Relaxed structures: Ia-3 Dy2O3(110) on P3121 Te(10-10)

2 cells of Dy2O3(110) on 6 of Te(10-10), with [001] along [2-42-3]; the film is strained by +3.5% and −2.5% in the plane and −0.3% along its normal. The learned potential PET-MAD placed the film on the substrate, for up to three pairs of terminations. DFT then relaxed up to 6 Å on each side of the interface, with the rest of the substrate held and the rest of the film rigid, and the same atoms of each slab alone.

The interface (80 Dy, 120 O and 108 Te atoms), relaxed in r2SCAN+rVV10:
308
Lattice="8.9331 5.9503 0 -8.9331 11.9007 0 0 0 56" pbc="T T F"
Te -1.718 5.838 7.488
Te 2.749 5.838 7.488
Te 7.215 5.838 7.488
Te -6.184 11.788 7.488
Te -1.718 11.788 7.488
Te 2.749 11.788 7.488
Te 1.069 1.902 8.401
Te -3.398 7.852 8.401
Te 1.069 7.852 8.401
Te 5.535 7.852 8.401
Te -3.398 13.802 8.401
Te 1.069 13.802 8.401
Te -1.65 3.876 9.513
Te 2.817 3.876 9.513
Te -6.116 9.827 9.513
Te -1.65 9.827 9.513
Te 2.817 9.826 9.513
Te -1.65 15.777 9.513
Te -3.894 5.936 11.409
Te 0.573 5.936 11.409
Te 5.039 5.936 11.409
Te -8.361 11.886 11.409
Te -3.894 11.886 11.409
Te 0.573 11.886 11.409
Te -1.185 1.983 12.422
Te -5.651 7.934 12.422
Te -1.185 7.934 12.422
Te 3.282 7.934 12.422
Te -5.651 13.884 12.422
Te -1.185 13.884 12.422
Te 0.592 3.967 13.448
Te 5.059 3.967 13.448
Te -3.874 9.917 13.448
Te 0.592 9.917 13.448
Te 5.059 9.917 13.448
Te 0.592 15.868 13.448
Te -1.641 5.95 15.264
Te 2.826 5.95 15.264
Te 7.292 5.95 15.264
Te -6.107 11.901 15.264
Te -1.641 11.901 15.264
Te 2.826 11.901 15.264
Te 1.048 1.983 16.29
Te -3.418 7.934 16.29
Te 1.048 7.934 16.29
Te 5.515 7.934 16.29
Te -3.418 13.884 16.29
Te 1.048 13.884 16.29
Te -1.641 3.967 17.316
Te 2.826 3.967 17.316
Te -6.107 9.917 17.316
Te -1.641 9.917 17.316
Te 2.826 9.917 17.316
Te -1.641 15.868 17.316
Te -3.874 5.95 19.132
Te 0.592 5.95 19.132
Te 5.059 5.95 19.132
Te -8.341 11.901 19.132
Te -3.874 11.901 19.132
Te 0.592 11.901 19.132
Te -1.185 1.983 20.158
Te -5.651 7.934 20.158
Te -1.185 7.934 20.158
Te 3.282 7.934 20.158
Te -5.651 13.884 20.158
Te -1.185 13.884 20.158
Te 0.592 3.967 21.184
Te 5.059 3.967 21.184
Te -3.874 9.917 21.184
Te 0.592 9.917 21.184
Te 5.059 9.917 21.184
Te 0.592 15.868 21.184
Te -1.641 5.95 23
Te 2.826 5.95 23
Te 7.292 5.95 23
Te -6.107 11.901 23
Te -1.641 11.901 23
Te 2.826 11.901 23
Te 1.048 1.983 24.026
Te -3.418 7.934 24.026
Te 1.048 7.934 24.026
Te 5.515 7.934 24.026
Te -3.418 13.884 24.026
Te 1.048 13.884 24.026
Te 2.824 3.977 25.011
Te -6.108 9.884 25.036
Te -1.623 9.909 25.02
Te -1.634 3.962 25.052
Te 2.862 9.937 25.053
Te -1.659 15.875 25.057
Te 0.414 6.035 26.799
Te -8.294 11.829 26.764
Te -3.712 11.865 26.876
Te -3.815 5.799 26.959
Te 5.042 5.973 26.979
Te 0.707 11.69 27.298
Te -1.188 1.835 27.845
Te 3.136 13.608 27.817
Te -1.619 7.679 27.985
Te -5.522 13.761 27.972
Te -0.956 13.822 28.117
Te 3.404 7.997 28.157
Te 0.757 3.795 28.41
Te -3.954 9.71 28.624
Te 4.832 4.069 29.049
Te 0.669 16.002 28.96
Te 5.122 9.82 29.506
Te -0.423 10.102 29.699
O -2.142 4.83 31.33
O 4.559 8.854 31.284
O -1.686 9.331 31.279
Dy 0.002 13.045 31.32
Dy 0.067 4.135 31.401
O 7.096 6.388 31.368
Dy -1.733 7.041 31.514
O -4.462 11.778 31.474
O -2.048 13.873 31.52
Dy -1.671 16.032 31.545
Dy 2.6 10.13 31.572
Dy -6.182 13.042 31.609
O 2.043 3.211 31.721
O 0.365 6.149 31.737
O 2.02 12.151 31.749
O 0.461 15.083 31.681
Dy 4.971 6.646 31.764
Dy -4.021 9.684 31.818
O 5.115 4.451 31.91
O -3.816 7.449 31.86
O -7.654 12.223 32.94
O 1.274 9.241 32.979
Dy -3.042 12.719 33.016
Dy 5.91 9.747 33.074
O -0.706 12.086 33.129
O -0.748 3.204 33.167
O 3.221 6.225 33.191
O -5.698 9.182 33.211
Dy 3.518 12.905 33.25
Dy 3.491 3.987 33.276
Dy 8.016 6.915 33.301
Dy -0.898 9.882 33.382
O 3.804 10.597 33.37
O -5.125 13.625 33.432
Dy 1.161 7.063 33.562
O 5.784 7.56 33.6
O -1.154 7.67 33.558
O -3.072 10.463 33.629
Dy 1.179 15.993 33.558
O -1.097 16.612 33.587
O -2.355 4.613 35.026
O 4.909 4.615 35.031
O -4.024 7.579 35.032
Dy 2.248 10.117 34.974
Dy -6.703 13.091 34.979
O -2.337 13.521 35.03
O 2.162 12.393 35.136
O 2.145 3.481 35.151
Dy -0.117 3.768 35.237
Dy 4.324 6.762 35.184
Dy -4.599 9.73 35.193
Dy -0.123 12.699 35.212
O 0.29 5.924 35.28
O 2.387 7.938 35.348
O -6.54 10.913 35.34
O 0.305 14.843 35.278
O 0.017 1.465 35.369
Dy -1.94 6.771 35.436
O 0.028 10.382 35.377
Dy -1.936 15.684 35.427
O 5.677 7.666 36.725
O -3.256 10.641 36.725
Dy 3.685 3.756 36.796
O 3.515 10.387 36.793
Dy 3.685 12.682 36.796
O -5.418 13.363 36.793
Dy 1.292 6.922 37.05
O -0.791 7.923 36.992
Dy 5.756 9.898 37.048
Dy -3.177 12.873 37.048
Dy 1.291 15.847 37.05
O -0.791 16.848 36.992
O 3.371 5.923 37.11
O -5.562 8.898 37.11
O -0.936 3.459 37.306
Dy 7.825 7.115 37.304
Dy -1.108 10.09 37.304
O -0.936 12.385 37.306
O -3.099 6.178 37.373
O -3.099 15.104 37.373
O 2.589 3.445 38.738
Dy 4.505 7.077 38.668
Dy -4.428 10.052 38.668
O 2.589 12.37 38.738
O 0.2 5.911 38.756
O 2.285 7.921 38.828
O -6.648 10.896 38.828
O 0.2 14.836 38.756
Dy -1.75 7.072 38.925
Dy 2.702 10.082 38.896
Dy -6.232 13.057 38.896
Dy -1.75 15.998 38.925
O 0.419 1.446 38.983
O 0.419 10.371 38.983
O 6.588 6.268 39.099
O -2.345 9.243 39.099
O 4.903 9.238 39.057
O -4.03 12.213 39.057
Dy 0.346 3.745 39.151
Dy 0.346 12.671 39.151
O -3.213 6.288 40.455
Dy 1.439 6.756 40.541
O -3.213 15.214 40.455
Dy 1.439 15.682 40.541
O 3.753 6.168 40.558
O -5.18 9.143 40.558
O -1.268 3.214 40.656
O -1.268 12.139 40.656
Dy 3.522 3.948 40.775
Dy 7.99 6.92 40.775
Dy -0.943 9.896 40.775
Dy 3.522 12.874 40.775
O -0.619 7.652 40.894
O -0.619 16.578 40.894
Dy 5.607 10.065 41.006
O 3.292 10.653 40.989
Dy -3.326 13.04 41.006
O -5.641 13.629 40.989
O 1.325 4.582 41.094
O 1.325 13.507 41.094
O 0.458 1.627 42.449
Dy -2.235 7.123 42.398
O 0.458 10.552 42.449
Dy -2.235 16.048 42.398
O 2.144 7.584 42.49
O -6.789 10.559 42.49
Dy -0.138 3.795 42.623
O 6.626 6.449 42.566
O -2.307 9.425 42.566
Dy -0.138 12.721 42.623
Dy 4.346 6.739 42.652
O 4.76 8.9 42.721
Dy -4.588 9.714 42.652
O -4.174 11.876 42.721
O 4.456 4.45 42.812
O -2.088 4.959 42.792
O -4.477 7.426 42.812
O -2.088 13.885 42.792
Dy 2.544 9.744 42.88
Dy -6.389 12.719 42.88
O 1.229 4.669 44.165
Dy 8.158 6.718 44.247
O -0.951 7.41 44.233
Dy -0.776 9.694 44.247
O 1.229 13.594 44.165
O -0.951 16.335 44.233
O -1.104 2.933 44.542
Dy 1.292 6.925 44.478
Dy 5.747 9.882 44.492
O 3.677 10.898 44.468
O -1.104 11.859 44.542
Dy -3.186 12.857 44.492
O -5.257 13.873 44.468
Dy 1.292 15.851 44.478
Dy 3.346 4.148 44.727
Dy 3.346 13.074 44.727
O 3.526 6.434 44.777
O 1.386 9.161 44.836
O -5.407 9.409 44.777
O -7.547 12.136 44.836
Dy -0.008 4.069 46.14
Dy -0.008 12.995 46.14
O -2.186 4.938 46.23
O 7.015 6.396 46.172
O -1.918 9.372 46.172
O -2.185 13.864 46.23
O 4.674 8.88 46.251
O -4.259 11.855 46.251
Dy -1.791 7.09 46.367
Dy -1.791 16.015 46.367
O 4.84 4.444 46.504
O 0.422 6.257 46.458
O -4.093 7.419 46.504
Dy 2.734 10.043 46.484
Dy -6.199 13.018 46.484
O 0.422 15.183 46.458
O 2.127 3.302 46.574
O 2.127 12.228 46.574
Dy 4.728 6.732 46.775
Dy -4.205 9.707 46.775
O -0.772 3.146 47.939
O 1.222 9.209 47.861
Dy 5.923 9.655 47.941
O -0.772 12.072 47.939
O -7.711 12.184 47.861
Dy -3.01 12.63 47.941
Dy 3.484 3.935 48.087
Dy 7.908 6.912 48.107
Dy -1.025 9.888 48.107
Dy 3.484 12.86 48.087
O 3.009 6.093 48.173
O -5.924 9.068 48.173
Dy 1.049 7.167 48.275
O 4.098 10.831 48.283
O -4.836 13.807 48.283
Dy 1.049 16.093 48.275
O -1.093 7.626 48.401
O -1.093 16.551 48.401
O 5.855 7.559 48.479
O -3.078 10.534 48.479

The strained slab of Ia-3 Dy2O3(110) alone (80 Dy and 120 O atoms), relaxed in r2SCAN+rVV10:
200
Lattice="8.9331 5.9503 0 -8.9331 11.9007 0 0 0 30.24" pbc="T T F"
Dy 0.108 4.23 6.606
O -1.972 4.944 6.595
O 7.194 6.407 6.561
O 4.51 8.829 6.586
O -1.739 9.382 6.561
O -4.423 11.804 6.586
Dy 0.108 13.155 6.606
O -1.973 13.869 6.596
O 2.103 3.232 6.821
Dy -1.686 7.152 6.813
O 2.103 12.158 6.821
Dy -1.686 16.078 6.813
O 0.482 6.251 6.904
Dy 2.796 10.091 6.871
Dy -6.137 13.067 6.871
O 0.482 15.176 6.904
O 5.124 4.502 7.049
Dy 5.034 6.749 7.011
O -3.809 7.477 7.049
Dy -3.899 9.724 7.011
O 1.331 9.289 8.189
Dy 5.95 9.793 8.174
O -7.602 12.264 8.189
Dy -2.983 12.768 8.174
O -0.634 3.254 8.346
O -0.634 12.179 8.346
Dy 3.546 4.041 8.441
O 3.275 6.26 8.424
O -5.658 9.235 8.424
Dy 3.546 12.966 8.441
Dy 8.071 6.966 8.517
Dy -0.862 9.941 8.516
O 3.866 10.679 8.63
O -5.067 13.654 8.63
Dy 1.225 7.116 8.786
O 5.887 7.588 8.84
O -1.08 7.733 8.816
O -3.046 10.563 8.84
Dy 1.225 16.041 8.786
O -1.08 16.658 8.816
O -2.309 4.638 10.216
O 4.946 4.643 10.229
O -3.988 7.618 10.229
Dy 2.271 10.165 10.205
Dy -6.662 13.14 10.205
O -2.309 13.563 10.216
O 2.192 3.519 10.346
O 2.191 12.444 10.346
Dy -0.086 3.812 10.441
Dy 4.375 6.8 10.396
Dy -4.558 9.776 10.396
Dy -0.086 12.738 10.441
O 0.339 5.961 10.494
O 0.339 14.886 10.494
O 0.063 1.508 10.587
Dy -1.904 6.796 10.649
O 2.435 7.983 10.566
O 0.063 10.433 10.587
O -6.498 10.958 10.566
Dy -1.903 15.722 10.649
O 5.716 7.707 11.937
O -3.217 10.682 11.937
Dy 3.724 3.797 12.008
O 3.553 10.429 12.005
Dy 3.724 12.723 12.008
O -5.38 13.404 12.005
O -0.753 7.964 12.204
O -0.753 16.889 12.204
O 3.41 5.964 12.322
Dy 1.33 6.963 12.262
O -5.523 8.939 12.322
Dy 5.794 9.939 12.26
Dy -3.139 12.914 12.26
Dy 1.33 15.889 12.262
O -0.897 3.5 12.517
Dy 7.863 7.156 12.516
Dy -1.07 10.131 12.516
O -0.897 12.426 12.517
O -3.06 6.219 12.585
O -3.06 15.145 12.585
Dy 4.543 7.118 13.88
Dy -4.39 10.094 13.88
O 2.628 3.486 13.95
O 0.238 5.952 13.968
O 2.323 7.962 14.04
O -6.61 10.938 14.04
O 2.628 12.411 13.95
O 0.238 14.877 13.968
Dy -1.711 7.113 14.137
Dy 2.74 10.123 14.108
Dy -6.193 13.098 14.108
Dy -1.711 16.039 14.137
O 0.458 1.487 14.195
O 0.458 10.412 14.195
O 6.627 6.309 14.311
O -2.306 9.284 14.311
O 4.941 9.279 14.269
O -3.992 12.254 14.269
Dy 0.385 3.786 14.363
Dy 0.385 12.712 14.363
O -3.175 6.329 15.667
O -3.175 15.255 15.667
O 3.792 6.209 15.77
Dy 1.477 6.797 15.753
O -5.141 9.184 15.77
Dy 1.477 15.723 15.753
O -1.23 3.255 15.868
O -1.229 12.181 15.868
Dy 3.56 3.989 15.987
Dy 8.028 6.962 15.987
Dy -0.905 9.937 15.987
Dy 3.56 12.915 15.987
O -0.58 7.693 16.106
O -0.58 16.619 16.106
Dy 5.646 10.106 16.218
O 3.331 10.695 16.201
Dy -3.287 13.081 16.218
O -5.602 13.67 16.201
O 1.363 4.623 16.306
O 1.363 13.548 16.306
Dy -2.197 7.164 17.61
Dy -2.197 16.089 17.61
O 0.497 1.668 17.661
O 2.182 7.625 17.702
O -6.751 10.6 17.702
O 0.497 10.593 17.661
Dy -0.099 3.836 17.835
O 6.665 6.49 17.778
O -2.268 9.466 17.778
Dy -0.099 12.762 17.835
Dy 4.384 6.78 17.864
O 4.798 8.941 17.933
Dy -4.549 9.755 17.864
O -4.135 11.917 17.933
O 4.495 4.491 18.024
O -2.05 5 18.004
O -4.439 7.467 18.024
O -2.05 13.926 18.004
Dy 2.583 9.785 18.092
Dy -6.35 12.76 18.092
O 1.268 4.71 19.377
O -0.912 7.451 19.445
O 1.268 13.636 19.377
O -0.912 16.376 19.445
Dy 8.196 6.76 19.459
Dy -0.737 9.735 19.459
Dy 1.331 6.966 19.69
Dy 5.786 9.923 19.704
O 3.715 10.939 19.68
Dy -3.148 12.898 19.704
O -5.218 13.914 19.68
Dy 1.331 15.892 19.69
O -1.065 2.974 19.754
O -1.065 11.9 19.754
Dy 3.385 4.189 19.939
Dy 3.384 13.115 19.939
O 3.565 6.475 19.989
O 1.424 9.202 20.048
O -5.368 9.45 19.989
O -7.509 12.177 20.048
Dy 0.03 4.11 21.352
O -2.147 4.979 21.442
O 7.054 6.438 21.384
O -1.879 9.413 21.384
Dy 0.031 13.036 21.352
O -2.147 13.905 21.442
O 4.713 8.921 21.463
O -4.22 11.896 21.463
Dy -1.752 7.131 21.579
Dy -1.752 16.056 21.579
O 4.879 4.485 21.715
O 0.461 6.298 21.67
O -4.054 7.46 21.715
Dy 2.773 10.084 21.696
Dy -6.16 13.059 21.696
O 0.461 15.224 21.67
O 2.166 3.343 21.786
O 2.166 12.269 21.786
Dy 4.766 6.773 21.987
Dy -4.167 9.748 21.987
O 1.26 9.25 23.073
O -7.673 12.225 23.073
O -0.734 3.187 23.151
Dy 5.961 9.696 23.153
O -0.734 12.113 23.151
Dy -2.972 12.672 23.153
Dy 3.522 3.976 23.299
Dy 7.947 6.954 23.319
Dy -0.986 9.929 23.319
Dy 3.522 12.901 23.299
O 3.048 6.134 23.385
O -5.885 9.109 23.385
Dy 1.088 7.208 23.487
O 4.136 10.872 23.495
O -4.797 13.848 23.495
Dy 1.088 16.134 23.487
O -1.054 7.667 23.613
O -1.054 16.592 23.613
O 5.893 7.6 23.691
O -3.04 10.575 23.691

The interface (80 Dy, 120 O and 108 Te atoms), relaxed in r2SCAN+rVV10:
308
Lattice="8.9331 5.9503 0 -8.9331 11.9007 0 0 0 56" pbc="T T F"
Te -1.718 5.838 7.508
Te 2.749 5.838 7.508
Te 7.215 5.838 7.508
Te -6.184 11.788 7.508
Te -1.718 11.788 7.508
Te 2.749 11.788 7.508
Te 1.069 1.902 8.421
Te -3.398 7.852 8.421
Te 1.069 7.852 8.421
Te 5.535 7.852 8.421
Te -3.398 13.802 8.421
Te 1.069 13.802 8.421
Te -1.65 3.876 9.533
Te 2.817 3.876 9.533
Te -6.116 9.827 9.533
Te -1.65 9.827 9.533
Te 2.817 9.826 9.533
Te -1.65 15.777 9.533
Te -3.894 5.936 11.428
Te 0.573 5.936 11.428
Te 5.039 5.936 11.428
Te -8.361 11.886 11.428
Te -3.894 11.886 11.428
Te 0.573 11.886 11.428
Te -1.185 1.983 12.442
Te -5.651 7.934 12.442
Te -1.185 7.934 12.442
Te 3.282 7.934 12.442
Te -5.651 13.884 12.442
Te -1.185 13.884 12.442
Te 0.592 3.967 13.468
Te 5.059 3.967 13.468
Te -3.874 9.917 13.468
Te 0.592 9.917 13.468
Te 5.059 9.917 13.468
Te 0.592 15.868 13.468
Te -1.641 5.95 15.284
Te 2.826 5.95 15.284
Te 7.292 5.95 15.284
Te -6.107 11.901 15.284
Te -1.641 11.901 15.284
Te 2.826 11.901 15.284
Te 1.048 1.983 16.31
Te -3.418 7.934 16.31
Te 1.048 7.934 16.31
Te 5.515 7.934 16.31
Te -3.418 13.884 16.31
Te 1.048 13.884 16.31
Te -1.641 3.967 17.336
Te 2.826 3.967 17.336
Te -6.107 9.917 17.336
Te -1.641 9.917 17.336
Te 2.826 9.917 17.336
Te -1.641 15.868 17.336
Te -3.874 5.95 19.152
Te 0.592 5.95 19.152
Te 5.059 5.95 19.152
Te -8.341 11.901 19.152
Te -3.874 11.901 19.152
Te 0.592 11.901 19.152
Te -1.185 1.983 20.178
Te -5.651 7.934 20.178
Te -1.185 7.934 20.178
Te 3.282 7.934 20.178
Te -5.651 13.884 20.178
Te -1.185 13.884 20.178
Te 0.592 3.967 21.204
Te 5.059 3.967 21.204
Te -3.874 9.917 21.204
Te 0.592 9.917 21.204
Te 5.059 9.917 21.204
Te 0.592 15.868 21.204
Te -1.641 5.95 23.02
Te 2.826 5.95 23.02
Te 7.292 5.95 23.02
Te -6.107 11.901 23.02
Te -1.641 11.901 23.02
Te 2.826 11.901 23.02
Te 1.048 1.983 24.046
Te -3.418 7.934 24.046
Te 1.048 7.934 24.046
Te 5.515 7.934 24.046
Te -3.418 13.884 24.046
Te 1.048 13.884 24.046
Te 2.824 3.951 25.024
Te -1.65 3.952 25.073
Te -6.107 9.918 25.084
Te -1.643 9.928 25.05
Te 2.794 9.93 25.074
Te -1.613 15.908 25.09
Te 0.616 5.987 26.748
Te -3.885 11.957 26.831
Te -8.18 11.82 26.869
Te -3.987 5.988 27.022
Te 0.58 12.018 26.967
Te 5.101 5.933 27.07
Te -1.273 7.794 27.831
Te -1.058 1.867 27.889
Te -5.792 13.767 27.957
Te -5.725 7.987 28.08
Te 3.354 7.91 28.163
Te -1.033 14.055 28.196
Te 0.691 3.913 28.644
Te -3.712 9.887 28.688
Te 0.153 10.017 28.873
Te 4.759 4.053 29.096
Te 4.94 10.004 29.152
Te 0.621 15.999 29.427
O 0.015 6.389 31.347
O 0.09 15.263 31.264
Dy 1.988 1.48 31.425
O 2.213 3.645 31.422
Dy 2.116 10.407 31.444
O 2.213 12.613 31.412
O 6.276 6.022 31.6
O -2.704 9.012 31.595
O -6.567 11.171 31.556
Dy -0.018 4.245 31.727
Dy 4.425 7.16 31.671
O 2.513 8.283 31.683
Dy -4.519 10.178 31.741
Dy 0.012 13.026 31.713
Dy -2.004 6.954 31.871
Dy -2.08 15.866 31.896
O 0.014 1.932 31.979
O -2.179 4.709 31.959
O 0.093 10.822 32.045
O -2.105 13.618 32.027
Dy 1.242 7.082 33.052
O 5.483 8.178 33.225
Dy 1.257 15.985 33.153
O 3.45 6.19 33.3
Dy 7.445 7.006 33.316
O 3.166 10.683 33.301
O -3.439 11.168 33.266
O -5.805 13.592 33.256
Dy 3.031 4.02 33.409
O -5.511 9.202 33.361
Dy -1.474 9.974 33.35
Dy 3.057 12.954 33.42
O 5.308 3.712 33.523
O -3.625 6.699 33.548
O -0.878 16.713 33.549
O 0.867 4.901 33.619
O -0.886 7.832 33.584
O 0.82 13.822 33.582
Dy 5.411 10.376 33.665
Dy -3.521 13.352 33.681
O -0.021 1.85 34.968
O -0.029 10.782 34.979
Dy 4.265 7.359 35.069
O 1.966 7.93 35.064
Dy -4.642 10.342 35.11
O -6.975 10.905 35.071
O -1.934 4.941 35.197
O -1.942 13.874 35.209
Dy -2.269 7.184 35.296
Dy 2.177 10.148 35.294
Dy -6.763 13.134 35.296
Dy -2.274 16.117 35.306
O 6.339 6.45 35.379
O -2.595 9.434 35.393
O 2.427 3.433 35.515
Dy 0.114 4.029 35.528
O 2.407 12.378 35.511
Dy 0.108 12.95 35.53
O 4.398 9.502 35.616
O -4.54 12.488 35.622
Dy 7.949 6.98 36.913
Dy -0.984 9.955 36.913
O 5.256 3.55 36.964
O -3.677 6.525 36.964
O 3.57 6.519 37.005
O -5.363 9.494 37.005
Dy -3.081 4.357 37.138
O -0.912 7.653 37.081
Dy -3.081 13.282 37.138
O -0.912 16.579 37.081
O 0.954 5.202 37.236
Dy 1.368 7.364 37.167
Dy -7.565 10.339 37.167
O 0.954 14.128 37.236
O -1.131 3.193 37.306
O 1.258 9.652 37.327
O -1.131 12.118 37.306
O -7.675 12.627 37.327
Dy 3.169 4.359 37.395
Dy 3.17 13.284 37.395
O 4.503 9.412 38.689
O -4.43 12.387 38.689
Dy 6.495 4.396 38.76
O 6.666 6.69 38.757
Dy -2.438 7.371 38.76
O -2.267 9.665 38.757
O 2.039 3.205 38.956
Dy -0.044 4.205 39.014
Dy 4.425 7.18 39.012
Dy -4.508 10.155 39.012
O 2.039 12.13 38.956
Dy -0.044 13.131 39.014
O -2.124 5.204 39.074
O -2.124 14.13 39.074
O 4.346 4.949 39.337
O 2.183 7.668 39.27
O -4.587 7.924 39.337
Dy 2.356 9.963 39.268
O -6.75 10.644 39.27
Dy -6.577 12.938 39.268
Dy 5.676 10 40.632
Dy -3.257 12.976 40.632
O 1.048 5.217 40.72
O -1.342 7.683 40.702
O 1.048 14.142 40.72
O -1.342 16.608 40.702
O -1.037 3.206 40.791
O -1.037 12.132 40.791
O 0.828 0.756 40.947
Dy 2.997 4.055 40.889
Dy 7.479 6.996 40.86
O 0.828 9.682 40.947
Dy -1.454 9.971 40.86
Dy 2.997 12.981 40.889
O 5.278 7.84 41.021
O -3.655 10.815 41.021
Dy 0.901 7.382 41.115
O 3.592 10.81 41.063
O -5.341 13.785 41.063
Dy 0.901 16.308 41.115
O 4.461 4.839 42.419
O -4.473 7.814 42.419
Dy -0.191 4.371 42.505
O -2.506 4.96 42.522
Dy -0.191 13.296 42.505
O -2.506 13.885 42.522
O 2.515 7.913 42.62
O -6.418 10.889 42.62
Dy -2.274 7.179 42.739
Dy 2.191 10.157 42.739
Dy -6.742 13.132 42.739
Dy -2.274 16.105 42.739
O 1.866 3.475 42.858
O 1.866 12.4 42.858
O 6.888 6.424 42.953
Dy 4.573 7.013 42.97
O -2.045 9.399 42.953
Dy -4.36 9.988 42.97
O -0.077 6.546 43.058
O -0.077 15.471 43.058
O 0.77 0.568 44.398
Dy 3.508 4.011 44.363
O 0.77 9.494 44.398
Dy 3.508 12.936 44.363
O -0.903 3.519 44.451
O 3.565 10.621 44.514
O -0.903 12.444 44.451
O -5.368 13.596 44.514
Dy -3.097 4.386 44.603
Dy 1.397 7.311 44.583
Dy -7.536 10.286 44.583
Dy -3.097 13.312 44.603
O 5.424 8.175 44.7
O -3.509 11.15 44.7
O 3.353 6.176 44.766
O -3.175 6.691 44.798
Dy 7.608 7.33 44.817
O -5.58 9.151 44.766
Dy -1.325 10.305 44.817
O -3.175 15.616 44.798
O 2.168 3.686 46.14
O 2.168 12.612 46.14
Dy 2.014 1.388 46.194
O 0.049 6.395 46.161
Dy 2.014 10.313 46.194
O 0.049 15.321 46.161
O 6.484 6.193 46.446
O -2.449 9.168 46.446
Dy -0.057 4.18 46.502
O 2.302 8.171 46.502
O -6.631 11.146 46.502
Dy -0.057 13.105 46.502
Dy 4.371 7.201 46.595
Dy -4.562 10.176 46.595
O -2.315 4.678 46.729
O -2.315 13.603 46.729
O -0.135 1.942 46.832
Dy -2.133 6.993 46.836
O -0.135 10.868 46.832
Dy -2.133 15.919 46.836
Dy 1.162 6.906 48.015
Dy 1.162 15.832 48.015
O 3.272 6.126 48.09
O -5.661 9.102 48.09
O 3.158 10.641 48.058
O -5.775 13.616 48.058
Dy 2.957 4.027 48.167
Dy 7.436 6.994 48.201
Dy -1.498 9.97 48.201
Dy 2.957 12.952 48.167
O 5.212 3.627 48.29
O -3.721 6.603 48.29
O 5.632 8.228 48.271
O -3.301 11.203 48.271
O 0.837 4.756 48.431
Dy 5.215 10.374 48.379
Dy -3.718 13.349 48.379
O 0.837 13.681 48.431
O -0.722 7.994 48.452
O -0.722 16.92 48.452
